Relaxed crystal structures

GaI (Pnma), relaxed in r2SCAN+rVV10:
{"group": "Pnma", "cell": {"a": 12.034, "b": 4.472, "c": 4.66}, "sites": [["Ga", "4c", 0.1018, 0.25, 0.0375], ["I", "4c", 0.3539, 0.25, 0.0002]]}

GaBr (Pnma), relaxed in r2SCAN+rVV10:
{"group": "Pnma", "cell": {"a": 11.179, "b": 4.097, "c": 4.627}, "sites": [["Ga", "4c", 0.0944, 0.25, 0.0948], ["Br", "4c", 0.35, 0.25, -0.0007]]}

SbN (Pnma), relaxed in r2SCAN+rVV10:
{"group": "Pnma", "cell": {"a": 11.453, "b": 3.276, "c": 4.032}, "sites": [["Sb", "4c", 0.1443, 0.25, 0.2506], ["N", "4c", 0.3113, 0.25, 0.0434]]}
